Relaxed structures: amorphous Hf55Zr34Sr11 oxide

A learned potential made each cell by melting and quenching, and DFT then relaxed it at 0 K.

A cell of the glass, with its volume free (Hf19O66Sr4Zr12), relaxed in r2SCAN+rVV10:
101
Lattice="10.8888 0 0 0 10.8888 0 0 0 10.8888" pbc="T T T"
O 2.076 3.806 0.015
O 5.812 6.363 0.197
O 6.26 9.132 0.396
O 8.733 1.523 0.581
O 3.552 0.491 0.792
O 7.903 4.582 0.856
O 4.97 3.944 0.989
O 10.706 4.868 0.978
Zr 2.148 7.594 1.019
O 3.855 8.683 0.998
O 0.038 7.613 1.242
O 0.909 1.488 1.351
Zr 4.929 1.885 1.46
O 9.955 10.067 1.467
O 6.163 0.26 1.699
Hf 9.34 6.052 1.722
Hf 1.125 3.605 1.851
Hf 6.155 5.369 1.866
O 2.101 5.988 2.139
Hf 9.883 1.182 2.187
O 3.043 2.534 2.261
O 8.668 7.992 2.324
O 1.62 9.285 2.286
Hf 5.428 9.251 2.315
Hf 2.219 0.362 2.552
O 10.207 3.061 2.667
O 5.793 7.246 2.934
O 7.809 5.615 3.142
Hf 10.599 8.726 3.073
O 10.521 6.53 3.417
O 4.018 10.326 3.389
O 5.192 2.074 3.507
O 4.879 4.809 3.45
O 0.31 0.153 3.664
O 8.518 1.098 3.651
O 1.683 4.048 3.753
O 6.776 9.583 3.842
Hf 3.59 3.347 4.104
Hf 1.517 6.045 4.147
Zr 7.689 7.562 4.071
O 3.187 7.324 4.263
O 2.547 1.285 4.442
Sr 8.382 3.455 4.377
O 9.249 8.891 4.742
O 0.858 8.131 4.844
Hf 4.679 0.693 4.978
Hf 4.872 6.208 4.983
Zr 8.014 10.699 5.037
O 10.595 2.853 5.391
Zr 0.643 1.161 5.523
O 3.259 4.916 5.539
O 6.171 7.721 5.523
O 6.498 0.988 5.718
O 8.499 6.556 5.662
Hf 2.689 8.697 5.687
O 0.396 5.577 5.803
O 4.138 2.435 6.012
O 6.154 5.014 5.995
O 4.32 9.947 6.185
O 9.678 0.417 6.331
Hf 10.233 7.314 6.253
O 1.555 10.342 6.461
O 4.059 7.355 6.619
O 8.654 3.798 6.702
O 7.436 9.781 6.99
Hf 10.619 4.04 7.075
O 1.369 2.525 7.225
Zr 5.704 8.697 7.218
Hf 3.058 3.696 7.298
Zr 7.617 5.391 7.316
O 1.723 7.85 7.313
O 10.129 8.787 7.684
O 9.74 5.955 7.786
Sr 5.991 2.099 8.006
O 1.731 5.07 8.037
Zr 8.956 10.578 8.088
O 4.307 5.151 8.324
O 6.87 7.256 8.256
Hf 1.108 9.56 8.303
Hf 3.128 6.737 8.353
O 7.167 4.181 8.929
O 4.402 8.312 8.933
O 8.107 1.284 8.985
O 3.71 2.805 9.01
O 2.601 10.595 9.141
O 10.082 3.488 9.188
O 5.703 10.745 9.255
O 10.656 10.625 9.427
Sr 1.365 1.796 9.744
Sr 0.228 5.725 9.78
O 8.309 9.483 9.853
O 1.092 8.309 9.998
Hf 8.333 3.197 10.211
Zr 7.065 7.602 10.199
Zr 4.142 9.948 10.19
Zr 3.833 4.439 10.297
O 2.881 6.334 10.337
O 6.277 2.08 10.713
O 8.962 7.056 10.688
Zr 7.179 0.229 10.778
Hf 10.101 8.933 10.758

A cell of the glass, with its volume free (Hf19O66Sr4Zr12), relaxed in r2SCAN+rVV10:
101
Lattice="10.979 0 0 0 10.979 0 0 0 10.979" pbc="T T T"
Zr 0.849 2.79 0.208
Hf 5.781 5.685 0.205
O 0.555 9.62 0.2
O 2.937 9.996 0.154
O 7.909 0.129 0.426
Hf 9.73 5.266 0.538
O 0.517 6.115 0.49
O 4.33 7.088 0.48
O 7.432 4.444 0.577
O 7.048 7.267 0.561
O 5.438 10.643 0.835
Hf 3.849 0.851 0.862
Hf 2.554 5.963 0.886
Hf 9.689 10.289 0.91
O 4.422 4.523 1.314
O 2.262 2.24 1.629
O 10.337 3.464 1.606
O 7.661 2.137 1.831
O 2.167 7.639 2.057
Zr 1.658 9.474 2.069
Zr 6.768 0.295 2.236
O 5.007 2.046 2.182
Hf 6.454 3.674 2.318
O 9.438 6.298 2.254
Hf 7.913 7.477 2.296
O 10.257 0.585 2.545
O 6.448 5.869 2.48
O 8.118 9.533 2.489
O 3.12 10.906 2.501
O 2.068 4.954 2.625
O 10.632 9.072 2.574
Hf 3.348 3.455 2.79
Hf 9.324 2.382 3.044
O 7.883 3.884 3.741
Sr 0.466 6.71 3.706
O 5.527 10.769 3.825
O 8.168 0.679 3.925
O 4.998 4.104 3.911
Hf 9.59 10.141 4.079
O 1.71 9.767 4.228
O 7.646 7.292 4.272
O 3.089 2.254 4.506
Hf 6.154 5.856 4.519
O 4.433 6.711 4.463
Hf 3.489 10.962 4.493
O 10.014 2.901 4.794
O 6.513 2.173 5.046
O 10.277 8.38 5.314
Zr 6.635 0.218 5.579
O 4.219 9.353 5.579
Zr 4.832 2.906 5.684
O 8.122 9.681 5.654
O 10.521 10.975 5.701
O 6.429 4.408 5.945
Zr 8.311 3.184 6.001
O 4.626 0.878 6.06
Hf 8.381 7.566 6.14
Sr 0.944 2.16 6.166
Zr 3.915 7.402 6.222
O 1.932 7.694 6.214
Hf 0.995 9.47 6.17
O 2.331 0.034 6.417
O 9.172 5.763 6.446
O 6.435 6.834 6.501
O 8.218 1.248 6.583
O 3.95 5.533 7.173
O 10.046 3.084 7.334
Hf 4.107 10.301 7.434
Hf 9.102 10.553 7.401
O 6.223 10.532 7.536
O 5.322 2.935 7.662
O 2.607 3.194 7.939
Zr 6.011 5.041 7.881
O 4.464 8.327 8.009
O 8.687 8.511 7.967
O 7.798 4.044 8.135
O 0.708 5.646 8.095
O 0.036 10.163 8.133
Zr 9.83 4.82 8.19
Hf 2.521 5.121 8.623
O 2.448 9.509 8.65
O 8.296 0.298 9.02
O 4.353 0.414 9.113
Hf 4.153 2.573 9.21
O 6.453 6.364 9.325
Sr 0.227 7.711 9.507
O 4.686 4.574 9.573
Zr 6.394 0.033 9.747
O 9.173 6.214 9.749
Hf 7.76 7.87 9.728
O 2.579 6.891 9.779
Zr 1.373 10.803 9.769
O 6.059 9.041 9.881
Zr 3.939 8.482 9.988
O 10.346 3.857 10.075
O 2.447 1.551 10.232
Sr 8.331 2.433 10.264
O 5.666 1.963 10.468
O 2.191 4.261 10.515
O 10.795 1.054 10.693
O 9.169 8.624 10.926

A cell of the glass, with its volume free (Hf19O64Sr4Zr11), relaxed in r2SCAN+rVV10:
98
Lattice="10.7529 0 0 0 10.7529 0 0 0 10.7529" pbc="T T T"
O 8.884 0.109 0.048
Hf 7.501 9.394 0.011
O 4.795 4.231 0.083
Hf 6.04 5.855 0.267
Zr 2.826 8.214 0.313
O 1.632 1.678 0.436
O 1.497 6.493 0.39
O 4.436 7.139 0.584
O 7.172 7.514 0.743
O 3.433 10.172 0.707
O 4.578 1.92 0.823
O 6.325 10.746 0.802
O 7.351 2.426 0.923
Zr 8.893 3.89 1.107
O 10.067 7.471 1.75
O 0.051 0.001 1.833
O 2.346 4.247 1.926
O 7.527 5.308 1.873
O 10.556 4.698 1.964
Zr 8.121 0.804 2.09
Zr 4.181 3.612 2.071
O 8.311 9.36 2.051
Hf 4.801 0.202 2.222
O 2.389 7.949 2.297
O 5.074 5.472 2.403
Zr 1.236 6.069 2.477
O 5.13 9.035 2.546
Hf 8.09 7.323 2.559
O 9.037 2.584 2.767
Sr 0.885 2.143 2.868
Zr 4.26 7.33 3.017
Hf 10.417 9.22 3.04
O 3.441 1.928 3.08
O 6.504 0.796 3.268
O 6.373 7.114 3.748
O 5.533 3.356 3.763
Hf 6.603 5.111 3.88
O 2.766 5.807 3.907
O 9.253 0.149 4.004
O 0.473 7.305 4.016
O 8.603 5.747 4.092
O 8.883 8.358 4.239
O 4.179 10.682 4.286
O 0.978 9.968 4.403
Sr 6.376 9.423 4.752
Hf 4.354 1.974 4.939
O 3.805 8.003 4.879
Sr 8.128 2.448 5.208
Hf 9.752 6.849 5.316
Hf 2.798 9.806 5.476
O 3.505 3.652 5.828
O 6.777 4.667 5.819
Hf 2.502 6.281 5.818
Hf 10.042 10.501 5.799
O 0.465 5.564 5.933
O 5.964 1.423 6.04
O 2.829 1.134 6.1
O 10.485 1.666 6.092
O 2.128 8.071 6.585
O 6.668 7.655 6.704
O 10.015 8.576 6.663
O 8.04 10.299 6.725
O 1.131 10.306 6.823
O 4.695 9.721 6.928
O 4.231 6.116 6.977
O 8.879 6.382 7.265
Hf 1.345 1.513 7.506
O 8.784 3.883 7.551
Hf 6.179 0.317 7.69
Hf 3.732 4.116 7.676
Zr 7.111 5.11 7.729
Hf 8.234 8.414 7.694
Zr 4.931 7.847 7.818
O 2.025 5.172 7.87
Hf 10.636 5.16 7.868
O 0.347 3.19 8.256
O 5.627 3.764 8.254
Zr 1.295 8.848 8.25
O 10.287 0.69 8.578
O 0.416 7.062 8.584
O 7.412 1.647 8.707
O 2.835 2.583 8.686
O 6.596 9.319 8.845
Hf 9.267 2.37 8.863
O 6.076 6.515 9.048
O 3.185 8.315 9.001
O 1.868 0.097 9.071
O 4.997 1.091 9.089
O 8.934 8.297 9.584
O 9.982 5.217 9.945
Zr 6.085 2.648 10.121
O 7.418 4.394 10.053
Zr 3.286 1.009 10.187
Sr 1.458 4.033 10.438
O 0.76 9.002 10.385
Hf 10.389 7.117 10.465
Hf 0.178 0.317 10.608
O 9.977 2.515 10.713

A cell of the glass, with its volume free (Hf19O65Sr3Zr12), relaxed in r2SCAN+rVV10:
99
Lattice="10.7324 0 0 0 10.7324 0 0 0 10.7324" pbc="T T T"
Hf 2.768 0.042 0.225
O 4.896 3.274 0.23
O 7.55 5.925 0.312
O 0.105 7.358 0.422
O 8.723 0.212 0.465
O 4.589 0.718 0.681
Hf 9.934 9.281 0.828
O 0.802 10.637 0.834
Zr 10.441 3.369 0.945
Zr 3.05 3.535 0.903
Hf 3.879 7.184 0.924
O 8.429 2.847 0.972
O 5.624 8.087 1.208
O 8.385 8.2 1.392
O 2.696 5.463 1.532
Zr 9.202 6.312 1.467
O 1.428 2.392 1.597
Sr 6.287 4.404 1.869
O 0.056 4.912 2.224
O 6.646 10.279 2.209
Hf 8.12 0.976 2.343
O 2.367 7.997 2.256
O 2.784 0.079 2.485
Hf 4.99 0.779 2.683
O 6.509 2.079 2.74
O 3.83 2.81 2.695
O 9.862 10.287 2.717
Hf 0.84 0.789 2.756
O 9.902 2.206 2.946
O 4.708 6.615 2.946
Hf 1.451 6.221 2.954
O 8.115 5.576 3.106
Zr 6.292 8.321 3.063
O 10.411 7.247 3.187
O 4.754 9.552 3.674
Zr 2.816 9.136 3.89
O 8.122 8.232 4.116
O 8.009 0.222 4.372
O 2.341 4.895 4.373
O 1.049 10.079 4.356
O 1.383 2.051 4.51
Zr 3.349 2.994 4.641
O 4.433 1.228 4.656
Hf 9.064 6.417 4.667
O 2.285 7.311 4.703
Hf 9.587 9.555 4.657
Hf 10.115 2.866 4.84
Hf 4.159 6.137 4.857
O 4.869 4.297 5.036
O 10.452 4.918 5.25
O 5.616 7.437 5.228
O 10.102 0.865 5.476
O 8.365 2.689 5.639
O 10.409 7.687 5.76
Hf 1.36 0.555 6.154
O 2.952 9.866 6.243
Zr 1.251 6.256 6.315
O 7.936 6.451 6.278
Hf 7.847 0.73 6.364
Sr 6.71 4.064 6.544
O 8.547 9.393 6.494
O 6.218 9.965 6.471
Zr 4.636 0.421 6.58
O 2.981 2.033 6.638
O 3.317 6.198 6.776
Hf 6.606 7.96 6.938
O 6.124 1.759 7.12
O 0.246 9.999 7.216
O 0.707 1.838 7.623
O 1.262 4.814 7.747
Hf 9.784 8.327 7.731
O 1.186 7.622 7.907
O 6.239 5.93 8.052
O 4.831 8.059 8.118
O 8.819 0.91 8.178
Hf 2.074 3.111 8.384
O 4.06 3.771 8.399
O 9.849 6.35 8.38
Zr 2.959 8.755 8.502
O 4.291 0.145 8.585
O 7.824 7.938 8.631
Zr 4.359 5.822 8.677
O 7.797 3.831 8.796
Hf 10.692 0.404 8.975
Hf 8.016 5.821 9.166
O 1.84 10.345 9.16
Zr 4.915 1.966 9.445
O 9.959 9.314 9.515
Zr 0.752 6.062 9.627
O 2.736 6.857 9.648
Hf 8.301 2.182 9.753
O 6.638 1.207 9.889
O 2.786 1.967 9.994
O 10.388 2.149 9.997
O 1.564 4.194 10.203
Sr 6.601 9.541 10.374
O 9.825 5.019 10.533
O 3.53 8.986 10.543
O 4.839 5.797 10.592

A cell of the glass, with its volume free (Hf19O66Sr4Zr12), relaxed in r2SCAN+rVV10:
101
Lattice="10.8287 0 0 0 10.8287 0 0 0 10.8287" pbc="T T T"
O 3.821 5.282 0.27
O 0.525 0.814 0.722
O 4.471 0.702 0.78
Zr 0.632 9.443 0.762
O 2.647 9.943 0.766
Zr 2.512 1.248 0.865
O 7.692 1.972 1.096
Hf 5.087 3.887 1.133
O 10.726 7.611 1.128
Hf 8.806 4.875 1.183
O 6.585 5.287 1.202
O 3.08 3.103 1.383
O 10.036 3.206 1.403
Hf 6.145 7.304 1.629
O 9.53 10.018 1.625
Hf 6.235 0.492 1.735
O 4.257 8.1 1.724
Hf 9.528 1.26 1.761
Hf 2.092 5.004 1.753
O 6.884 9.255 1.76
O 10.637 5.346 2.246
O 8.115 7.161 2.544
O 5.521 2.377 2.62
O 1.197 9.195 2.813
Hf 3.255 9.601 2.796
O 2.093 6.605 2.864
O 2.719 0.807 2.973
O 4.134 4.686 3.041
O 7.866 0.637 3.14
O 8.176 4.276 3.059
Zr 0.227 7.194 3.137
Zr 8.315 9.405 3.236
O 1.552 3.714 3.298
O 5.126 10.231 3.33
O 10.444 1.607 3.466
Zr 10.319 3.687 3.705
O 5.801 6.992 3.778
Zr 3.197 2.642 3.876
Zr 6.852 2.773 4.184
O 9.884 8.622 4.241
Hf 7.778 6.039 4.279
O 9.783 5.89 4.584
O 3.261 8.982 4.708
Sr 0.754 10.727 4.77
Hf 5.288 8.778 4.911
O 8.739 2.915 4.977
Zr 4.571 5.403 4.988
O 7.248 9.588 4.982
O 4.747 3.182 5.187
O 6.586 4.642 5.19
O 2.349 1.766 5.482
O 0.208 3.558 5.65
O 2.774 4.993 5.615
O 6.588 1.563 5.728
O 0.848 6.942 5.822
O 7.863 7.13 5.904
O 4.85 7.141 6.207
Hf 9.798 7.61 6.19
Hf 1.091 5.077 6.666
O 10.47 9.368 6.729
O 5.306 9.615 6.713
Zr 9.46 2.724 6.811
Hf 7.135 10.655 6.773
O 9.006 0.666 6.911
Hf 5.705 2.95 7.119
Sr 2.51 8.386 7.07
Hf 2.274 1.752 7.486
O 4.261 1.701 7.68
O 1.674 10.647 7.662
O 0.222 1.834 7.841
O 7.688 3.399 7.838
O 4.695 4.527 7.809
O 10.149 4.39 7.891
Zr 5.811 7.873 8.048
O 2.07 3.768 8.084
O 9.814 6.913 8.126
O 7.448 9.184 8.126
Hf 10.506 10.684 8.211
O 6.499 1.197 8.278
O 1.618 6.282 8.309
O 6.827 6.252 8.333
Zr 8.479 5.338 8.712
O 3.989 7.153 8.854
Zr 3.276 5.214 9.061
O 4.377 9.746 9.217
Hf 4.805 0.833 9.536
O 9.294 1.013 9.679
O 2.731 1.534 9.704
O 10.542 9.218 9.686
Hf 7.604 2.03 9.869
Sr 0.234 3.061 9.923
Hf 0.272 6.883 9.858
O 8.5 3.88 10.241
O 5.568 2.843 10.287
O 1.879 7.978 10.366
Sr 8.155 9.093 10.398
O 6.624 0.227 10.543
O 9.144 6.266 10.496
O 5.913 7.806 10.503
Hf 3.827 8.391 10.543
O 1.193 5.199 10.692

A cell of the glass, with its volume free (Hf19O66Sr4Zr12), relaxed in r2SCAN+rVV10:
101
Lattice="11.038 0 0 0 11.038 0 0 0 11.038" pbc="T T T"
O 1.315 6.048 0.009
O 6.704 4.868 0.058
O 3.846 6.063 0.18
Hf 4.467 0.889 0.266
Hf 10.115 8.549 0.307
O 3.613 2.782 0.565
O 6.099 2.068 0.857
Zr 7.957 6.371 0.879
Sr 7.213 9.895 0.92
O 0.372 2.329 0.974
O 2.706 0.419 1.092
O 3.063 8.769 1.176
O 10.331 10.355 1.33
O 9.598 5.258 1.473
Zr 1.383 9.956 1.687
O 8.541 2.791 1.835
O 2.158 4.29 1.769
O 8.687 8.075 1.78
Zr 0.527 5.513 1.92
O 0.234 7.697 2.022
O 5.211 10.904 2.043
Zr 9.959 1.177 2.108
Hf 2.244 2.251 2.121
Sr 4.974 4.834 2.403
O 6.252 8.017 2.356
O 0.977 0.7 2.685
Zr 4.386 8.579 2.682
O 7.975 0.363 2.758
Zr 6.14 1.558 2.824
O 7.367 5.748 2.751
O 4.22 2.45 3.187
Hf 8.748 4.254 3.157
O 10.78 3.839 3.289
O 3.719 6.796 3.279
O 1.089 9.531 3.711
O 6.899 3.292 3.849
O 1.035 6.073 3.766
Hf 7.668 7.712 3.831
O 1.792 2.399 4.139
Hf 0.044 7.857 4.102
O 10.106 0.783 4.175
O 9.393 6.39 4.332
O 3.827 9.483 4.254
O 9.307 8.965 4.46
O 6.743 9.405 4.702
Zr 8.352 10.818 4.698
Zr 1.267 0.368 4.802
O 6.335 0.947 4.821
O 4.426 4.779 4.81
Hf 2.751 6.089 4.918
O 9.07 3.587 5.116
O 3.392 0.757 5.226
Hf 3.513 2.879 5.272
Hf 0.22 3.404 5.291
O 6.917 6.553 5.345
Hf 4.991 10.509 5.501
O 2.046 4.316 5.612
O 1.413 7.603 5.65
Hf 7.3 2.675 5.759
Hf 8.914 5.61 6.179
O 8.339 1.029 6.343
O 0.625 1.671 6.285
Hf 5.604 5.532 6.407
O 5.36 3.169 6.451
O 1.54 10.242 6.525
O 10.663 4.803 6.649
O 3.81 6.604 6.589
O 7.407 4.436 6.833
O 4.459 9.076 6.783
O 3.047 2.344 7.233
Zr 2.535 8.417 7.172
O 5.267 0.455 7.434
O 9.159 6.998 7.555
Hf 1.986 0.691 7.941
O 6.343 6.446 8.14
O 6.908 9.294 8.121
Hf 4.814 2.359 8.3
Hf 4.98 9.776 8.649
Sr 8.181 0.292 8.652
O 1.733 7.339 8.656
O 2.861 9.95 8.663
Sr 10.952 5.672 8.903
Hf 7.945 7.831 8.911
O 0.355 0.895 8.992
O 6.69 2.31 9.165
O 4.368 4.302 9.205
O 3.585 1.252 9.457
O 4.322 7.915 9.474
O 1.225 3.663 9.617
O 9.344 3.736 9.783
Zr 5.386 6.085 9.86
O 8.863 9.379 9.987
Hf 10.777 2.371 10.14
O 5.68 10.672 10.3
O 9.351 6.89 10.386
Hf 2.515 7.681 10.492
O 6.778 7.479 10.592
Zr 2.756 4.333 10.677
O 9.037 1.33 10.837
Zr 7.713 2.964 10.773
O 0.956 8.998 10.833
